Relaxed point defects in CsCuTeS3 (P213)

Each is one defect in a periodic cell, named by the atoms that it adds and removes. Nearby atoms may have rearranged, and its site needn't be the most stable one. Unless it was free, the lattice is the bulk crystal's, which may come from another functional.

One S vacancy (Cs8Cu8S23Te8, charge +2), loosely relaxed in r2SCAN+rVV10:
47
Lattice="9.0747 9.0747 0 9.0747 0 -9.0747 0 9.0747 -9.0747" pbc="T T T"
Cu 10.104 10.027 -17.289
Cs 15.247 16.694 -16.562
S 8.611 10.184 -15.649
Cs 12.266 11.692 -15.076
S 15.598 12.992 -14.641
Cu 17.185 14.542 -14.52
S 12.336 15.202 -14.122
S 7.899 7.216 -13.149
Cu 12.15 17.162 -13.134
Cu 12.733 8.168 -12.595
S 10.978 9.544 -12.44
Te 15.1 15.221 -12.195
Cs 7.563 10.69 -12.103
Cs 16.634 10.677 -12.028
S 12.993 12.544 -11.654
S 4.654 8.049 -11.558
S 14.254 8.165 -10.991
Cs 10.54 6.027 -10.865
Te 12.024 10.642 -10.617
Cs 10.658 15.017 -10.44
S 6.879 5.387 -10.126
Cu 5.565 12.73 -9.961
Cu 14.513 12.782 -10.042
S 7.177 14.259 -9.911
S 10.291 2.637 -9.639
S 10.182 11.534 -9.404
S 14.808 11.07 -8.653
S 5.666 10.993 -8.576
S 2.608 8.479 -8.061
S 11.694 8.302 -8.046
Cu 10.095 9.832 -7.937
Te 7.623 2.981 -7.623
Cs 5.957 7.593 -7.476
Te 7.531 11.925 -7.429
S 9.651 14.628 -7.04
S 8.486 9.987 -6.418
Cs 3.07 3.113 -6.174
Te 10.684 7.447 -6.115
Te 1.657 7.462 -6.128
S 6.453 4.016 -5.806
Cu 7.748 5.491 -5.029
S 3.544 6.534 -5.018
S 8.238 7.173 -3.814
S 11.01 9.894 -3.591
Te 6.247 6.222 -2.748
S 4.153 3.592 -2.621
Te 3.095 1.71 -1.665

One Cu vacancy (Cs8Cu7S24Te8, charge -1), relaxed in r2SCAN+rVV10:
47
Lattice="9.0747 9.0747 0 9.0747 0 -9.0747 0 9.0747 -9.0747" pbc="T T T"
Cs 15.148 16.607 -16.602
S 8.389 9.99 -15.436
Cs 11.795 11.811 -15.392
S 15.563 13.071 -14.636
Cu 17.232 14.547 -14.564
S 12.562 15.554 -14.148
S 8.097 7.103 -13.048
Cu 12.668 8.175 -12.661
Cu 12.665 17.225 -12.677
S 11.003 9.64 -12.551
Cs 7.519 10.632 -12.053
Cs 16.646 10.648 -12.051
Te 6.184 6.162 -11.994
S 13.086 12.586 -11.689
S 5.122 8.073 -11.073
S 14.199 8.057 -11.063
Cs 10.654 6.086 -10.658
Te 12.009 10.72 -10.689
Cs 10.651 15.174 -10.594
S 7.112 5.094 -10.085
S 7.117 14.165 -10.118
Cu 5.474 12.673 -9.995
Cu 14.545 12.667 -10
S 10.037 2.753 -9.721
S 10.142 11.701 -9.589
S 5.555 11.029 -8.499
S 14.65 11.034 -8.503
S 2.755 8.426 -8.109
Cu 10.036 10.035 -8.118
S 11.675 8.538 -8.041
Cs 6.079 7.475 -7.511
Te 7.449 12.01 -7.453
Te 7.537 2.792 -7.4
S 9.631 5.58 -7.162
S 9.619 14.682 -7.157
S 8.514 10.109 -6.505
Te 1.66 7.541 -6.275
Te 10.697 7.454 -6.158
Cs 3.022 3.032 -6.041
S 6.547 3.979 -5.56
Cu 8.178 5.482 -5.475
S 3.45 6.517 -5.055
S 8.078 7.12 -3.974
S 11.005 9.615 -3.465
Te 6.165 6.148 -2.945
S 4.006 3.473 -2.583
Te 2.804 1.671 -1.538

One Te vacancy (Cs8Cu8S24Te7, charge -4), relaxed in r2SCAN+rVV10:
47
Lattice="9.0747 9.0747 0 9.0747 0 -9.0747 0 9.0747 -9.0747" pbc="T T T"
Cu 9.971 9.905 -17.34
Cs 15.315 16.624 -16.512
S 8.474 10.021 -15.679
Cs 11.873 11.896 -15.295
Te 10.411 7.603 -14.967
Cu 17.208 14.303 -14.599
S 15.474 12.974 -14.469
S 12.713 15.473 -14.256
S 8.585 6.905 -13.219
Cu 12.64 17.215 -12.942
Cu 12.676 8.115 -12.552
S 11.063 9.647 -12.579
Cs 7.569 10.47 -12.381
Cs 16.648 10.724 -11.893
S 12.948 12.732 -11.76
S 4.928 8.623 -11.265
S 14.229 8.008 -10.99
Te 12.048 10.826 -10.7
Cs 10.522 5.819 -10.626
Te 3.155 10.431 -10.599
Cs 10.76 15.357 -10.551
S 7.194 14.134 -10.131
Cu 5.57 12.624 -10.016
Cu 14.246 12.618 -9.998
S 10.05 2.557 -9.67
S 6.859 4.913 -9.559
S 10.152 11.729 -9.548
S 14.74 10.953 -8.55
S 5.506 11.064 -8.43
Cu 10.072 10.078 -8.066
S 2.588 8.48 -8.042
S 11.693 8.564 -8.025
Te 7.577 3.146 -7.769
Cs 5.855 7.548 -7.641
Te 7.416 12.062 -7.32
S 9.582 14.807 -7.193
S 9.664 5.541 -7.145
S 8.553 10.141 -6.455
Te 10.8 7.411 -6.12
Cs 3.053 3.082 -6.018
S 6.506 4.075 -5.765
Cu 8.142 5.558 -5.513
S 3.31 6.485 -4.957
S 8.076 7.133 -3.957
S 10.961 9.603 -3.411
Te 6.176 6.111 -2.934
S 4.113 3.34 -2.61

One interstitial S atom (Cs8Cu8S25Te8, charge -2), loosely relaxed in r2SCAN+rVV10:
49
Lattice="9.0747 9.0747 0 9.0747 0 -9.0747 0 9.0747 -9.0747" pbc="T T T"
Cu 9.918 10.043 -17.255
Cs 14.759 15.988 -16.752
S 8.436 10.064 -15.568
Cs 11.717 12.089 -14.869
S 15.48 12.935 -14.833
Cu 17.115 14.438 -14.628
S 12.431 15.59 -13.986
S 8.021 6.975 -13.097
Cu 12.663 8.024 -12.625
Cu 12.618 17.355 -12.611
S 10.998 9.495 -12.471
Cs 7.543 10.619 -12.153
Te 6.095 6.14 -11.976
S 13.15 12.484 -11.708
S 5.126 8.084 -11.057
S 14.177 7.921 -11.019
Te 12.065 10.632 -10.67
Cs 10.611 5.978 -10.576
Cs 10.653 15.394 -10.596
S 7.385 14.08 -10.27
S 7.05 5.095 -10.058
Cu 14.549 12.608 -9.972
Cu 5.538 12.851 -9.921
S 9.755 2.562 -9.7
S 10.251 11.715 -9.613
S 6.146 10.642 -8.93
S 12.731 4.074 -8.753
S 14.578 10.986 -8.457
Cu 10.121 10.048 -8.151
S 11.695 8.5 -7.987
S 2.555 8.635 -7.958
Te 7.564 11.941 -7.629
Cs 6.084 7.528 -7.48
Te 7.41 2.9 -7.444
S 9.594 14.653 -7.157
S 9.534 5.665 -7.128
S 8.667 10.176 -6.464
Te 1.569 7.458 -6.139
Te 10.634 7.516 -6.089
Cs 12.006 11.962 -5.936
S 6.456 3.994 -5.547
Cu 8.078 5.503 -5.463
S 3.447 6.445 -5.101
S 8.039 7.188 -4.002
S 11.053 9.778 -3.247
Cs 7.55 10.581 -3.107
Te 6.207 6.055 -2.953
S 4.286 3.343 -2.846
Te 3.004 2.074 -1.243

One interstitial Cs atom (Cs9Cu8S24Te8, charge +1), relaxed in r2SCAN+rVV10:
49
Lattice="9.0747 9.0747 0 9.0747 0 -9.0747 0 9.0747 -9.0747" pbc="T T T"
Cu 10.183 10.166 -17.012
Cs 14.816 16.56 -16.23
S 8.577 10.1 -15.484
Cs 12.104 12.101 -15.081
S 15.539 13.207 -14.834
Cu 17.247 14.63 -14.639
S 12.364 15.503 -13.984
S 8.097 7.084 -13.036
Cu 12.699 8.057 -12.703
S 11.04 9.541 -12.574
Cu 12.574 17.204 -12.56
Cs 16.578 10.928 -12.4
Te 6.179 6.132 -11.993
Cs 7.581 10.588 -12.013
S 13.235 12.366 -11.707
S 5.12 8.043 -11.058
S 14.17 7.981 -11.033
Te 12.064 10.55 -10.693
Cs 10.953 14.805 -10.653
Cs 10.622 6.079 -10.579
S 7.115 5.072 -10.082
Cu 5.418 12.675 -10.053
S 7.122 14.122 -10.134
Cu 14.652 12.556 -9.991
S 10.219 11.601 -9.621
S 10.143 2.658 -9.516
S 14.754 10.889 -8.524
S 5.522 11.032 -8.549
Cu 10.012 9.974 -8.132
S 11.615 8.462 -7.956
S 2.674 8.587 -8.01
Te 7.44 12.032 -7.587
Cs 6.099 7.527 -7.54
Te 7.482 2.893 -7.393
S 9.612 14.756 -7.258
S 9.556 5.525 -7.109
S 8.474 10.155 -6.556
Te 1.674 7.469 -6.158
Te 10.555 7.42 -6.093
Cs 12.031 12.028 -6.099
S 6.433 3.904 -5.522
Cu 8.079 5.403 -5.439
S 3.524 6.413 -5.124
S 8.03 7.092 -3.975
S 10.891 9.571 -3.338
Te 6.124 6.084 -2.955
S 3.943 3.499 -2.648
Te 2.912 1.655 -1.563
Cs 8.368 8.343 -0.684

One interstitial Cu atom (Cs8Cu9S24Te8, charge +1), loosely relaxed in r2SCAN+rVV10:
49
Lattice="9.0747 9.0747 0 9.0747 0 -9.0747 0 9.0747 -9.0747" pbc="T T T"
Cu 10.084 10.046 -17.294
Cs 15.433 16.745 -16.65
S 8.671 10.253 -15.585
Cs 12.092 11.813 -15.028
S 15.553 12.968 -14.689
Cu 17.199 14.45 -14.618
S 12.237 15.354 -14.078
S 7.957 7.11 -13.224
Cu 12.546 17.214 -12.823
Cu 12.753 8.083 -12.672
S 11.025 9.476 -12.465
Te 6.08 6.125 -12.152
Cs 7.571 10.613 -12.089
Cs 16.64 10.625 -12.071
S 13.05 12.448 -11.636
S 5.015 8.028 -11.222
S 14.244 7.998 -11.039
Cs 10.527 6.05 -10.878
Te 12.038 10.56 -10.608
Cs 10.702 14.983 -10.54
S 7.097 5.106 -10.266
Cu 5.453 12.681 -10.001
Cu 14.572 12.662 -10.036
S 7.146 14.128 -10.022
S 10.205 2.643 -9.667
S 10.161 11.484 -9.487
S 5.461 10.989 -8.556
S 14.758 11.098 -8.477
S 2.554 8.464 -8.132
Cu 10.003 9.803 -8.015
S 11.873 8.546 -7.759
Cs 5.972 7.419 -7.701
Te 7.591 3.042 -7.498
Te 7.389 11.886 -7.514
S 9.601 5.814 -7.348
Cu 11.893 6.256 -7.327
S 9.67 14.545 -7.135
S 8.334 9.906 -6.561
Te 1.639 7.401 -6.21
Cs 3.131 3.04 -6.14
Te 10.421 7.68 -5.91
S 6.68 4.14 -5.596
Cu 8.356 5.633 -5.456
S 3.555 6.496 -5.138
S 8.208 7.11 -3.806
S 11.022 9.748 -3.626
Te 6.243 6.099 -2.869
S 4.058 3.565 -2.668
Te 2.978 1.682 -1.711

S in place of one Cu atom (Cs8Cu7S25Te8, charge +3), loosely relaxed in r2SCAN+rVV10:
48
Lattice="9.0747 9.0747 0 9.0747 0 -9.0747 0 9.0747 -9.0747" pbc="T T T"
S 9.768 9.743 -17.513
Cs 15.003 16.403 -16.677
S 8.881 10.135 -15.696
Cs 12.19 12.204 -15.009
S 15.741 13.23 -14.645
Cu 17.43 14.726 -14.547
S 12.544 15.747 -13.989
S 8.064 7.154 -12.956
Cu 12.605 8.141 -12.761
S 11.073 9.741 -12.622
Cu 12.642 17.434 -12.498
Cs 16.416 10.542 -12.213
Te 6.135 6.145 -12
Cs 7.628 10.692 -11.955
S 13.242 12.587 -11.485
S 14.104 7.969 -11.122
S 5.179 8.077 -11.015
Cs 10.545 15.04 -10.793
Te 12.032 10.679 -10.662
Cs 10.684 6.167 -10.542
S 7.053 14.091 -10.187
S 7.146 5.202 -10.073
Cu 5.383 12.623 -10.007
Cu 14.734 12.668 -9.788
S 10.184 11.684 -9.591
S 10.239 2.522 -9.247
S 14.689 10.806 -8.57
S 5.501 11.087 -8.409
S 2.483 8.8 -8.054
Cu 10.004 10.006 -8.144
S 11.663 8.536 -7.998
Te 7.314 3.07 -7.684
Cs 6.141 7.612 -7.458
Te 7.475 12.031 -7.488
S 9.582 14.64 -7.329
S 9.719 5.526 -7.1
S 8.515 10.152 -6.508
Te 10.653 7.487 -6.135
Cs 12.02 12.001 -6.115
Te 1.393 7.275 -6.001
S 6.479 3.893 -5.666
Cu 8.133 5.369 -5.548
S 3.386 6.451 -5.12
S 7.98 7.042 -4.077
S 10.802 9.606 -3.434
Te 6.093 6.081 -3
S 3.93 3.448 -2.618
Te 3.09 1.442 -1.765

S in place of one Cu atom (Cs8Cu7S25Te8, charge +1), loosely relaxed in r2SCAN+rVV10:
48
Lattice="9.0747 9.0747 0 9.0747 0 -9.0747 0 9.0747 -9.0747" pbc="T T T"
S 9.027 8.95 -17.029
Cs 14.948 16.391 -16.564
S 8.473 10.214 -15.536
Cs 11.986 12.158 -15.231
S 15.64 13.133 -14.658
Cu 17.374 14.556 -14.543
S 12.475 15.587 -14.042
S 8.066 7.167 -13.104
Cu 12.749 8.131 -12.791
S 11.101 9.624 -12.66
Cu 12.616 17.283 -12.593
Te 6.138 6.231 -12.052
Cs 16.658 10.618 -12.078
Cs 7.544 10.634 -11.931
S 13.129 12.587 -11.693
S 14.173 7.993 -11.078
S 5.124 8.122 -11.051
Te 12.053 10.687 -10.75
Cs 10.613 15.084 -10.675
Cs 10.701 6.192 -10.592
S 7.159 5.164 -10.193
S 7.145 14.156 -10.057
Cu 5.459 12.703 -9.963
Cu 14.637 12.699 -10.047
S 10.055 2.893 -9.667
S 10.168 11.64 -9.674
S 14.783 10.972 -8.638
S 5.511 11.05 -8.467
Cu 10.052 10.058 -8.132
S 11.726 8.604 -7.954
S 2 8.78 -8.009
Te 7.481 3.104 -7.69
Cs 6.297 7.597 -7.634
Te 7.452 12.001 -7.479
S 9.628 5.689 -7.175
S 9.831 14.397 -7.084
S 8.55 10.144 -6.503
Te 10.672 7.544 -6.105
Te 1.654 7.196 -5.99
Cs 12.234 11.891 -5.984
S 6.618 3.907 -5.638
Cu 8.18 5.475 -5.487
S 3.776 6.537 -5.274
S 8.08 7.092 -3.971
S 10.963 9.662 -3.378
Te 6.197 6.097 -2.907
S 3.997 3.551 -2.558
Te 2.795 1.763 -1.502

Cs in place of one Te atom (Cs9Cu8S24Te7, charge -3), loosely relaxed in r2SCAN+rVV10:
48
Lattice="9.0747 9.0747 0 9.0747 0 -9.0747 0 9.0747 -9.0747" pbc="T T T"
Cu 9.964 9.917 -17.308
Cs 15.338 16.545 -16.525
S 8.509 9.961 -15.601
Cs 11.891 11.908 -15.282
Cu 17.422 14.162 -14.751
S 15.523 13.03 -14.651
S 12.521 15.512 -14.175
S 9.013 6.561 -13.23
Cu 12.458 17.437 -13.086
Cu 12.7 8.1 -12.569
S 11.065 9.596 -12.558
Cs 7.773 10.74 -12.243
Cs 6.054 6.103 -12.099
Cs 16.554 10.728 -11.859
S 4.938 9.064 -11.669
S 13.015 12.585 -11.69
S 14.173 7.94 -10.914
Cs 10.7 15.374 -10.664
Te 12.045 10.7 -10.644
Cs 10.717 5.931 -10.411
S 7.237 14.087 -10.203
Cu 5.538 12.646 -10.024
Cu 14.174 12.495 -9.804
S 9.997 2.591 -9.631
S 10.18 11.709 -9.555
S 6.635 4.909 -9.207
S 5.514 11.036 -8.498
S 14.69 10.848 -8.378
S 2.626 8.512 -8.145
Cu 10.065 10.059 -8.069
S 11.682 8.539 -7.985
Te 7.528 3.011 -7.56
Te 7.46 12.036 -7.465
Cs 5.95 7.688 -7.404
S 9.76 14.734 -7.322
S 9.594 5.538 -7.12
S 8.534 10.157 -6.465
Te 10.655 7.462 -6.114
Cs 3.079 3.114 -5.97
Te 1.534 7.526 -6.041
S 6.545 3.971 -5.555
Cu 8.115 5.534 -5.457
S 3.538 6.556 -5.081
S 7.984 7.206 -3.991
S 10.811 9.783 -3.472
Te 6.144 6.106 -2.941
S 3.98 3.564 -2.535
Te 3.022 1.539 -1.601

Cu in place of one Te atom (Cs8Cu9S24Te7, charge -3), relaxed in r2SCAN+rVV10:
48
Lattice="9.0747 9.0747 0 9.0747 0 -9.0747 0 9.0747 -9.0747" pbc="T T T"
Cu 10.036 9.922 -17.244
Cs 15.318 16.75 -16.546
S 8.458 10.268 -15.717
Cs 11.935 11.968 -15.215
Te 10.419 7.467 -14.968
S 15.422 12.832 -14.422
Cu 17.014 14.337 -14.433
S 12.803 15.48 -14.348
S 8.109 7.009 -13.084
Cu 12.751 17.046 -12.827
Cu 12.616 8.105 -12.536
S 10.959 9.588 -12.529
Cs 7.421 10.357 -12.28
Cs 16.784 10.688 -11.939
S 12.852 12.736 -11.832
Cu 6.646 6.737 -11.449
S 14.3 8.106 -11.123
S 4.961 8.119 -11.022
Cs 10.349 5.907 -10.676
Te 3.173 10.455 -10.682
Te 11.973 10.837 -10.742
Cs 10.764 15.276 -10.445
Cu 14.313 12.76 -10.202
Cu 5.572 12.646 -10.035
S 7.126 14.219 -10.05
S 6.843 5.158 -9.848
S 10.268 2.484 -9.65
S 10.069 11.714 -9.586
S 14.734 11.08 -8.737
S 5.498 11.047 -8.488
S 11.712 8.603 -8.099
Cu 10.024 10.05 -8.118
Te 7.546 3.183 -7.841
S 2.518 8.397 -7.841
Cs 5.907 7.568 -7.628
Te 7.37 11.984 -7.299
S 9.71 5.575 -7.206
S 9.46 14.66 -7.027
S 8.519 10.045 -6.496
Te 10.878 7.413 -6.195
Cs 12.125 12.096 -6.121
S 6.503 4.162 -5.906
Cu 8.197 5.563 -5.57
S 3.205 6.375 -4.831
S 8.21 7.05 -3.935
S 11.102 9.523 -3.493
Te 6.237 6.142 -2.943
S 4.19 3.287 -2.692

Te in place of one Cs atom (Cs7Cu8S24Te9, charge +1), loosely relaxed in r2SCAN+rVV10:
48
Lattice="9.0747 9.0747 0 9.0747 0 -9.0747 0 9.0747 -9.0747" pbc="T T T"
Cu 9.986 10.007 -17.211
Cs 15.108 16.56 -16.666
S 8.392 9.974 -15.65
S 15.757 13.012 -14.634
Cu 17.245 14.633 -14.478
Te 13.181 13.287 -13.976
S 12.348 15.639 -14.021
S 8.248 7.167 -12.975
Cu 12.648 8.15 -12.683
S 11.033 9.67 -12.631
Cu 12.731 17.228 -12.537
Cs 7.61 10.722 -12.17
Te 6.34 6.322 -11.845
S 13.199 12.562 -11.615
S 14.147 8.001 -11.052
S 5.24 8.259 -11.032
Te 11.888 10.527 -10.652
Cs 10.71 5.973 -10.573
Cs 10.504 15.186 -10.594
S 7.072 14.118 -10.138
Cu 5.417 12.63 -9.997
Cu 14.725 12.807 -10.011
S 7.205 5.284 -9.895
S 9.991 2.55 -9.678
S 10.135 11.726 -9.644
S 14.585 11.09 -8.628
S 5.474 11.053 -8.428
Cu 10.133 9.985 -8.257
S 2.547 8.49 -8.134
S 11.688 8.418 -8.036
Te 7.484 11.913 -7.617
Te 7.437 2.862 -7.465
Cs 5.964 7.609 -7.438
S 9.622 5.447 -7.133
S 9.572 14.639 -7.124
S 8.578 10.074 -6.605
Te 10.365 7.478 -6.296
Te 1.617 7.48 -6.214
Cs 12.061 12.084 -6.046
S 6.446 3.952 -5.601
Cu 8.116 5.425 -5.491
S 3.462 6.496 -5.09
S 7.993 7.071 -4.005
S 11.019 9.553 -3.521
Te 6.095 6.094 -2.951
Cs 7.549 10.479 -3.002
S 3.969 3.457 -2.606
Te 2.838 1.618 -1.605

Te in place of one Cu atom (Cs8Cu7S24Te9, charge +3), relaxed in r2SCAN+rVV10:
48
Lattice="9.0747 9.0747 0 9.0747 0 -9.0747 0 9.0747 -9.0747" pbc="T T T"
Te 9.562 9.501 -17.741
Cs 14.947 16.412 -16.622
S 8.669 10.057 -15.618
Cs 12.146 12.16 -15.06
S 15.732 13.26 -14.685
Cu 17.433 14.745 -14.559
S 12.524 15.734 -13.965
S 8.078 7.154 -12.949
Cu 12.62 8.111 -12.704
S 11.08 9.709 -12.617
Cu 12.658 17.434 -12.483
Cs 16.416 10.607 -12.276
Te 6.143 6.145 -11.998
Cs 7.642 10.696 -11.987
S 13.252 12.555 -11.525
S 14.145 8.02 -11.085
S 5.2 8.083 -11.01
Cs 10.602 14.968 -10.81
Te 12.042 10.665 -10.669
Cs 10.682 6.141 -10.517
S 7.148 5.194 -10.071
S 7.091 14.138 -10.142
Cu 5.424 12.656 -10.03
Cu 14.721 12.674 -9.804
S 10.189 11.669 -9.603
S 10.179 2.599 -9.386
S 14.66 10.845 -8.546
S 5.518 11.108 -8.44
Cu 10.002 9.998 -8.151
S 11.654 8.528 -7.989
S 2.608 8.687 -8.03
Te 7.291 3.084 -7.628
Cs 6.129 7.608 -7.458
Te 7.486 12.05 -7.508
S 9.601 14.693 -7.327
S 9.703 5.534 -7.078
S 8.511 10.165 -6.52
Te 10.645 7.492 -6.116
Cs 11.997 11.995 -6.13
Te 1.451 7.271 -5.943
S 6.438 3.974 -5.648
Cu 8.13 5.409 -5.51
S 3.387 6.375 -5.015
S 8.03 7.083 -4.036
S 10.832 9.618 -3.413
Te 6.144 6.136 -2.955
S 4.012 3.465 -2.679
Te 3.136 1.5 -1.775
